Relaxed surfaces of ArXe35 (P-6m2)

Miller indices refer to the conventional cell with roughly a = 13.2 Å, c = 14.3 Å. A slab's termination, or an adsorbate's site, needn't be the most stable one. Unless it was free, the lattice is the bulk crystal's, which may come from another functional.

A (21-31) slab (3 Ar and 105 Xe atoms), relaxed in r2SCAN+rVV10 with the first 54 atoms held:
108
Lattice="19.142 0 0 -2.7605 26.3477 0 0 0 29.3064" pbc="T T F"
Xe 5.191 1.132 11.886
Xe 17.033 9.917 11.88
Xe 9.727 18.699 11.891
Xe 4.87 7.229 12
Xe 16.744 16.023 11.993
Xe 9.431 24.804 12.028
Xe -1.28 20.118 12.549
Xe 13.309 2.551 12.584
Xe 6.001 11.353 12.562
Xe 12.979 8.667 12.678
Xe 5.638 17.444 12.662
Xe -1.621 26.232 12.675
Xe 2.266 4.012 13.243
Xe 14.11 12.795 13.233
Xe 6.811 21.574 13.239
Xe 9.242 1.32 13.35
Xe 1.948 10.107 13.354
Xe 13.79 18.89 13.352
Xe 10.381 5.447 13.916
Xe 3.068 14.252 13.9
Xe 14.901 23.034 13.921
Xe 17.332 2.73 14.038
Xe 10.053 11.537 14.027
Xe 2.743 20.296 14.003
Xe -0.646 6.88 14.592
Xe 11.191 15.668 14.592
Xe 3.894 24.445 14.594
Xe 6.324 4.194 14.702
Xe -0.978 12.977 14.705
Xe 10.878 21.8 14.711
Xe 0.172 17.104 15.242
Xe 7.453 8.319 15.297
Ar 12.001 25.889 15.269
Xe 14.438 5.64 15.382
Xe 7.131 14.416 15.381
Xe -0.169 23.199 15.378
Xe 15.572 9.762 15.945
Xe 8.272 18.546 15.939
Xe 3.727 0.981 15.951
Xe 3.43 7.086 16.087
Xe 15.251 15.858 16.06
Xe 7.983 24.652 16.052
Xe 11.861 2.4 16.609
Xe 4.548 11.181 16.643
Xe 16.382 19.983 16.622
Xe 11.52 8.514 16.734
Xe 4.218 17.297 16.737
Xe 16.019 26.074 16.721
Xe 0.81 3.856 17.298
Xe 12.647 12.642 17.302
Xe 5.35 21.425 17.293
Xe 7.789 1.172 17.411
Xe 0.481 9.949 17.41
Xe 12.329 18.737 17.414
Ar 10.401 8.663 7.496
Xe 6.692 1.316 7.723
Xe 6.462 7.324 7.838
Xe 7.502 11.509 8.414
Xe 2.603 0.015 8.536
Xe 14.461 8.795 8.516
Xe 3.724 4.183 9.131
Xe 15.607 12.962 9.091
Xe 10.802 1.444 9.216
Xe 3.424 10.233 9.216
Xe 11.825 5.607 9.797
Xe 4.517 14.45 9.782
Xe 16.372 23.124 9.797
Xe 18.785 2.892 9.91
Xe 11.542 11.693 9.937
Xe 0.781 7.055 10.471
Xe 12.673 15.875 10.456
Xe 5.371 24.579 10.468
Xe 7.803 4.326 10.638
Xe 0.505 13.163 10.613
Xe 12.3 21.869 10.556
Xe 8.916 8.483 11.222
Xe 13.435 26.031 11.204
Xe 15.881 5.765 11.303
Xe 8.598 14.573 11.293
Xe 1.321 23.323 11.27
Ar 1.618 17.144 11.484
Xe 8.901 5.336 18.019
Xe 1.622 14.082 17.991
Xe 13.439 22.908 17.965
Xe 15.895 2.581 18.095
Xe 1.297 20.178 18.118
Xe 8.614 11.328 18.191
Xe 17.041 6.758 18.725
Xe 9.724 15.513 18.68
Xe 2.413 24.345 18.709
Xe 16.719 12.809 18.818
Xe 9.413 21.603 18.806
Xe 4.859 4.01 18.881
Xe -1.315 16.969 19.359
Xe 10.565 25.759 19.353
Xe 12.975 5.479 19.497
Xe 5.673 14.23 19.519
Xe -1.638 23.107 19.493
Xe 6.793 18.398 20.044
Xe 14.024 9.663 20.111
Xe 13.774 15.669 20.202
Xe 6.497 24.49 20.166
Xe 14.879 19.875 20.727
Xe 10.326 2.291 20.771
Xe 2.735 17.123 20.886
Xe 3.892 21.294 21.449
Xe 10.835 18.586 21.591
Xe -0.199 20.057 22.261

A (20-21) slab (2 Ar and 70 Xe atoms), relaxed in r2SCAN+rVV10 with the first 30 atoms held:
72
Lattice="12.95 0 0 6.475 30.3419 0 0 0 24.6006" pbc="T T F"
Xe 2.157 6.596 10.498
Xe 6.475 6.623 10.533
Xe 10.793 6.596 10.498
Xe 12.95 10.335 10.645
Xe 4.328 10.325 10.671
Xe 8.622 10.325 10.671
Xe 10.81 28.983 11.347
Xe 15.09 28.983 11.347
Xe 6.475 29.006 11.366
Xe 2.163 2.402 11.518
Xe 6.475 2.404 11.514
Xe 10.787 2.402 11.518
Xe 8.635 21.084 12.24
Xe 12.95 21.075 12.238
Xe 17.265 21.084 12.24
Xe 6.475 24.815 12.382
Xe 10.81 24.823 12.36
Xe 15.09 24.823 12.36
Xe 6.475 13.11 13.113
Xe 10.793 13.153 13.107
Xe 15.107 13.153 13.107
Xe 4.323 16.883 13.253
Xe 8.627 16.883 13.253
Xe 12.95 16.884 13.251
Xe 12.95 5.223 13.975
Xe 4.335 5.253 13.977
Xe 8.615 5.253 13.977
Xe 2.188 8.954 14.115
Ar 6.475 8.953 14.119
Xe 10.762 8.954 14.115
Xe 6.475 11.554 7.101
Xe 10.788 11.557 7.099
Xe 15.112 11.557 7.099
Xe 2.153 0.054 7.831
Xe 10.797 0.054 7.831
Xe 12.95 30.243 7.826
Xe 4.331 3.792 7.981
Xe 8.619 3.792 7.981
Xe 12.95 3.826 7.968
Xe 6.475 22.455 8.701
Xe 10.817 22.494 8.704
Xe 15.083 22.494 8.704
Xe 8.68 26.213 8.836
Xe 17.22 26.213 8.836
Ar 12.95 26.174 9.174
Xe 4.318 14.492 9.576
Xe 8.632 14.492 9.576
Xe 12.95 14.502 9.565
Xe 6.475 18.257 9.72
Xe 10.789 18.269 9.714
Xe 15.111 18.269 9.714
Xe 8.637 27.646 14.886
Xe 12.95 27.648 14.903
Xe 17.263 27.646 14.886
Xe 4.316 1.065 15.038
Xe 8.634 1.065 15.038
Xe 12.95 1.06 15.053
Xe 6.475 19.692 15.774
Xe 10.791 19.689 15.772
Xe 15.109 19.689 15.772
Xe 8.637 23.461 15.912
Xe 12.95 23.458 15.912
Xe 17.263 23.461 15.912
Xe 4.339 11.664 16.61
Xe 8.611 11.664 16.61
Xe 12.95 11.709 16.647
Xe 6.475 15.475 16.781
Xe 10.786 15.481 16.785
Xe 15.114 15.481 16.785
Xe 2.16 3.991 17.528
Xe 6.475 3.955 17.544
Xe 10.79 3.991 17.528

A (30-34) slab (4 Ar and 140 Xe atoms), relaxed in r2SCAN+rVV10 with the first 72 atoms held:
144
Lattice="12.95 0 0 0 61.651 0 0 0 22.9029" pbc="T T F"
Xe 0 4.835 9.73
Xe 4.312 4.832 9.733
Xe 8.638 4.832 9.733
Xe 0 15.11 9.73
Xe 4.335 15.127 9.714
Xe 8.615 15.127 9.714
Xe 0 25.385 9.73
Xe 4.323 25.384 9.732
Xe 8.627 25.384 9.732
Ar 0 35.66 9.73
Xe 4.287 35.663 9.728
Xe 8.663 35.663 9.728
Xe 0 45.935 9.73
Xe 4.315 45.94 9.726
Xe 8.635 45.94 9.726
Xe 0 56.211 9.73
Xe 4.328 56.191 9.749
Xe 8.622 56.191 9.749
Xe 0 9.073 10.624
Xe 4.318 9.063 10.582
Xe 8.632 9.063 10.582
Xe 0 19.339 10.58
Xe 4.335 19.325 10.553
Xe 8.615 19.325 10.553
Xe 0 29.612 10.583
Xe 4.315 29.619 10.589
Xe 8.635 29.619 10.589
Xe 0 39.853 10.575
Xe 4.318 39.895 10.588
Xe 8.632 39.895 10.588
Xe 0 50.171 10.588
Xe 4.335 50.197 10.602
Xe 8.615 50.197 10.602
Xe 0 60.443 10.59
Xe 4.315 60.437 10.582
Xe 8.635 60.437 10.582
Xe 2.16 2.119 12.29
Xe 6.475 2.115 12.295
Xe 10.79 2.119 12.29
Xe 2.147 12.37 12.314
Xe 6.475 12.39 12.295
Xe 10.803 12.37 12.314
Xe 2.163 22.662 12.298
Xe 6.475 22.665 12.295
Xe 10.787 22.662 12.298
Xe 6.475 32.94 12.295
Xe 2.14 32.957 12.279
Xe 10.81 32.957 12.279
Xe 2.152 43.214 12.296
Xe 6.475 43.215 12.295
Xe 10.798 43.214 12.296
Xe 2.188 53.493 12.292
Ar 6.475 53.49 12.295
Xe 10.762 53.493 12.292
Xe 2.16 16.617 13.146
Xe 10.79 16.617 13.146
Xe 2.157 26.894 13.146
Xe 10.793 26.894 13.146
Xe 2.14 37.156 13.118
Xe 6.475 37.169 13.145
Xe 10.81 37.156 13.118
Xe 6.475 47.442 13.148
Xe 6.475 57.683 13.14
Xe 2.14 6.376 13.167
Xe 6.475 6.35 13.152
Xe 10.81 6.376 13.167
Xe 6.475 16.622 13.154
Xe 6.475 26.903 13.189
Xe 2.16 47.449 13.154
Xe 10.79 47.449 13.154
Xe 2.157 57.725 13.152
Xe 10.793 57.725 13.152
Xe 2.155 7.531 7.097
Xe 6.475 7.509 7.083
Xe 10.795 7.531 7.097
Xe 2.221 17.806 7.066
Xe 10.729 17.806 7.066
Xe 2.16 28.107 7.094
Xe 6.475 28.079 7.088
Xe 10.79 28.107 7.094
Xe 2.133 38.265 7.132
Xe 6.475 38.347 7.092
Xe 10.817 38.265 7.132
Xe 2.16 48.634 7.096
Xe 6.475 48.643 7.094
Xe 10.79 48.634 7.096
Xe 2.161 58.887 7.093
Xe 6.475 58.886 7.093
Xe 10.789 58.887 7.093
Ar 6.475 17.825 7.47
Xe 2.158 1.517 7.936
Xe 6.475 1.519 7.939
Xe 10.792 1.517 7.936
Xe 6.475 11.783 7.939
Xe 6.475 22.014 7.908
Xe 2.156 22.079 7.943
Xe 10.794 22.079 7.943
Xe 6.475 32.355 7.944
Xe 2.157 42.595 7.94
Xe 6.475 42.626 7.94
Xe 10.793 42.595 7.94
Xe 2.157 52.902 7.931
Xe 10.793 52.902 7.931
Xe 2.158 11.799 7.956
Xe 10.792 11.799 7.956
Xe 2.132 32.412 7.966
Xe 10.818 32.412 7.966
Xe 6.475 52.906 8
Ar 0 9.689 14.58
Xe 0 19.933 14.938
Xe 4.317 19.929 14.929
Xe 8.633 19.929 14.929
Xe 0 30.213 14.932
Xe 4.31 30.224 14.938
Xe 8.64 30.224 14.938
Xe 0 40.472 14.933
Xe 4.313 40.47 14.935
Xe 8.637 40.47 14.935
Xe 0 50.768 14.935
Xe 4.338 50.785 14.896
Xe 8.612 50.785 14.896
Xe 0 61.035 14.94
Xe 4.32 61.028 14.932
Xe 8.63 61.028 14.932
Xe 4.257 9.671 14.957
Xe 8.693 9.671 14.957
Xe 4.332 55.01 15.744
Xe 8.618 55.01 15.744
Xe 0 3.643 15.793
Xe 4.315 3.657 15.788
Xe 8.635 3.657 15.788
Xe 0 13.765 15.785
Xe 4.319 13.95 15.801
Xe 8.631 13.95 15.801
Xe 0 24.207 15.794
Xe 4.315 24.198 15.802
Xe 8.635 24.198 15.802
Xe 0 34.485 15.803
Xe 4.314 34.495 15.786
Xe 8.636 34.495 15.786
Xe 4.316 44.748 15.794
Xe 8.634 44.748 15.794
Xe 0 44.752 15.797
Xe 0 55.033 15.787

A (11-21) slab (2 Ar and 70 Xe atoms), relaxed in r2SCAN+rVV10 with the first 30 atoms held:
72
Lattice="19.142 0 0 6.0005 18.1772 0 0 0 25.5808" pbc="T T F"
Xe 15.892 3.802 10.582
Xe 11.504 9.841 10.552
Xe 7.14 15.924 10.583
Xe 8.933 6.453 11.046
Xe 13.309 0.367 11.089
Xe 4.52 12.528 11.083
Xe 4.87 5.056 11.565
Xe 19.639 11.149 11.577
Xe 15.242 17.173 11.561
Xe 17.033 7.704 12.048
Xe 2.266 1.644 12.058
Xe 12.655 13.754 12.054
Xe 17.332 0.216 12.546
Xe 12.979 6.307 12.547
Xe 8.592 12.363 12.54
Xe 10.381 2.892 13.034
Xe 6.001 8.951 13.034
Ar 20.762 15.01 13.034
Xe 6.324 1.495 13.521
Xe 21.09 7.56 13.528
Xe 16.744 13.63 13.522
Xe 18.496 4.138 14.013
Xe 14.11 10.207 14.01
Xe 9.727 16.261 14.02
Xe 14.438 2.752 14.507
Xe 10.053 8.804 14.503
Xe 5.638 14.866 14.491
Xe 7.453 5.383 15.022
Xe 22.21 11.478 14.985
Xe 17.862 17.497 14.979
Xe 14.777 1.48 7.065
Xe 5.999 13.644 7.057
Xe 6.42 6.112 7.528
Ar 10.359 7.484 7.461
Xe 21.074 12.167 7.549
Xe 10.711 0.036 7.562
Xe 3.735 2.708 8.039
Xe 14.12 14.792 8.048
Xe 18.477 8.735 8.053
Xe 14.393 7.339 8.52
Xe 18.831 1.264 8.56
Xe 10.068 13.407 8.554
Xe 11.809 3.957 9.062
Xe 7.453 10.02 9.051
Xe 22.187 16.056 9.14
Xe 7.783 2.536 9.57
Xe 3.414 8.6 9.555
Xe 18.184 14.668 9.617
Xe 11.181 17.315 10.049
Xe 19.944 5.192 10.055
Xe 15.566 11.25 10.056
Xe 3.409 4.004 15.531
Xe 18.172 10.053 15.527
Xe 13.799 16.119 15.519
Xe 0.807 0.586 16.006
Xe 15.577 6.649 16.009
Xe 11.195 12.711 16.012
Xe 11.541 5.233 16.511
Xe 7.154 11.303 16.493
Xe 21.906 17.331 16.451
Xe 8.92 1.847 17.019
Xe 4.52 7.939 17.026
Xe 19.312 13.98 16.964
Xe 4.871 0.456 17.535
Xe 19.627 6.507 17.543
Xe 15.264 12.582 17.53
Xe 17.03 3.069 18.018
Xe 12.66 9.15 18.02
Xe 8.263 15.206 18.016
Xe 12.971 1.602 18.522
Xe 8.586 7.702 18.53
Xe 23.343 13.746 18.536

A (11-20) slab (2 Ar and 70 Xe atoms), relaxed in r2SCAN+rVV10 with the first 48 atoms held:
72
Lattice="14.0966 0 0 0 22.4301 0 0 0 29.445" pbc="T T F"
Xe 3.519 1.244 11.485
Xe 10.577 1.244 11.485
Xe 0 3.738 11.485
Xe 7.048 3.738 11.485
Xe 3.49 8.744 11.485
Xe 10.606 8.744 11.485
Ar 0 11.215 11.485
Xe 7.048 11.215 11.485
Xe 3.528 16.201 11.485
Xe 10.568 16.201 11.485
Xe 0 18.692 11.485
Xe 7.048 18.692 11.485
Xe 7.048 0.004 13.648
Xe 3.519 4.985 13.645
Xe 10.577 4.985 13.645
Xe 0 7.504 13.632
Xe 7.048 7.479 13.637
Xe 3.49 12.451 13.625
Xe 10.606 12.451 13.625
Xe 0 14.93 13.625
Xe 7.048 14.947 13.645
Xe 3.528 19.937 13.642
Xe 10.568 19.937 13.642
Xe 0 22.426 13.673
Xe 3.49 1.236 15.82
Xe 10.606 1.236 15.82
Xe 0 3.715 15.82
Xe 7.048 3.732 15.8
Xe 3.528 8.722 15.803
Xe 10.568 8.722 15.803
Xe 0 11.211 15.772
Xe 7.048 11.219 15.797
Xe 3.519 16.2 15.8
Xe 10.577 16.2 15.8
Xe 0 18.719 15.813
Xe 7.048 18.694 15.808
Ar 0 0 17.96
Xe 7.048 0 17.96
Xe 3.528 4.986 17.96
Xe 10.568 4.986 17.96
Xe 0 7.477 17.96
Xe 7.048 7.477 17.96
Xe 3.519 12.459 17.96
Xe 10.577 12.459 17.96
Xe 0 14.953 17.96
Xe 7.048 14.953 17.96
Xe 3.49 19.959 17.96
Xe 10.606 19.959 17.96
Xe 3.519 1.24 7.064
Xe 10.578 1.24 7.064
Xe 0 3.797 7.072
Xe 7.048 3.775 7.065
Xe 0 0.014 9.297
Xe 7.048 0.011 9.29
Xe 3.519 4.997 9.3
Xe 10.578 4.997 9.3
Xe 7.048 7.519 9.266
Xe 0 7.588 9.265
Xe 3.524 19.908 9.25
Xe 10.573 19.908 9.25
Xe 0 11.229 20.148
Xe 3.519 16.212 20.145
Xe 10.578 16.212 20.145
Xe 3.524 8.693 20.195
Xe 10.573 8.693 20.195
Xe 7.048 11.226 20.155
Xe 7.048 18.734 20.179
Xe 0 18.803 20.18
Xe 3.519 12.455 22.381
Xe 10.578 12.455 22.381
Xe 0 15.012 22.373
Xe 7.048 14.99 22.38

A (10-11) slab (2 Ar and 70 Xe atoms), relaxed in r2SCAN+rVV10 with the first 36 atoms held:
72
Lattice="12.95 0 0 6.475 18.0136 0 0 0 30.6497" pbc="T T F"
Xe 8.638 16.544 11.545
Xe 12.95 16.547 11.541
Xe 17.262 16.544 11.545
Xe 2.157 2.84 11.782
Xe 10.793 2.84 11.782
Xe 6.475 2.856 11.823
Xe 4.328 6.359 13.026
Xe 8.622 6.359 13.026
Xe 12.95 6.376 13.004
Xe 4.315 10.681 13.245
Xe 8.635 10.681 13.245
Xe 12.95 10.688 13.252
Xe 6.475 14.219 14.467
Xe 10.79 14.224 14.462
Xe 15.11 14.224 14.462
Xe 4.335 0.548 14.723
Xe 8.615 0.548 14.723
Xe 12.95 0.52 14.712
Ar 6.475 4.049 15.93
Xe 2.188 4.052 15.926
Xe 10.762 4.052 15.926
Xe 6.475 8.319 16.169
Xe 10.793 8.362 16.175
Xe 15.107 8.362 16.175
Xe 4.323 11.891 17.394
Xe 8.627 11.891 17.394
Xe 12.95 11.892 17.392
Xe 8.635 16.205 17.64
Xe 12.95 16.197 17.635
Xe 17.265 16.205 17.64
Xe 4.335 1.736 18.837
Xe 8.615 1.736 18.837
Xe 12.95 1.722 18.855
Xe 4.335 6.011 19.07
Xe 8.615 6.011 19.07
Xe 12.95 6.028 19.094
Xe 4.239 10.973 7.06
Xe 8.711 10.973 7.06
Xe 12.95 15.226 7.312
Xe 8.632 15.316 7.323
Xe 17.268 15.316 7.323
Ar 12.95 11.058 7.509
Xe 4.327 0.852 8.57
Xe 8.623 0.852 8.57
Xe 12.95 0.862 8.569
Xe 4.318 5.174 8.796
Xe 8.632 5.174 8.796
Xe 12.95 5.172 8.785
Xe 6.475 8.704 10.064
Xe 10.8 8.7 10.076
Xe 15.1 8.7 10.076
Xe 6.475 12.998 10.288
Xe 10.788 13.006 10.319
Xe 15.112 13.006 10.319
Xe 6.475 9.567 20.335
Xe 10.789 9.565 20.338
Xe 15.111 9.565 20.338
Xe 6.475 13.875 20.566
Xe 10.791 13.871 20.562
Xe 15.109 13.871 20.562
Xe 8.637 17.4 21.849
Xe 12.95 17.393 21.847
Xe 17.263 17.4 21.849
Xe 2.161 3.7 22.062
Xe 6.475 3.693 22.081
Xe 10.789 3.7 22.062
Xe 4.317 7.26 23.309
Xe 8.633 7.26 23.309
Xe 12.95 7.262 23.321
Xe 4.317 11.608 23.572
Xe 8.633 11.608 23.572
Xe 12.95 11.61 23.571
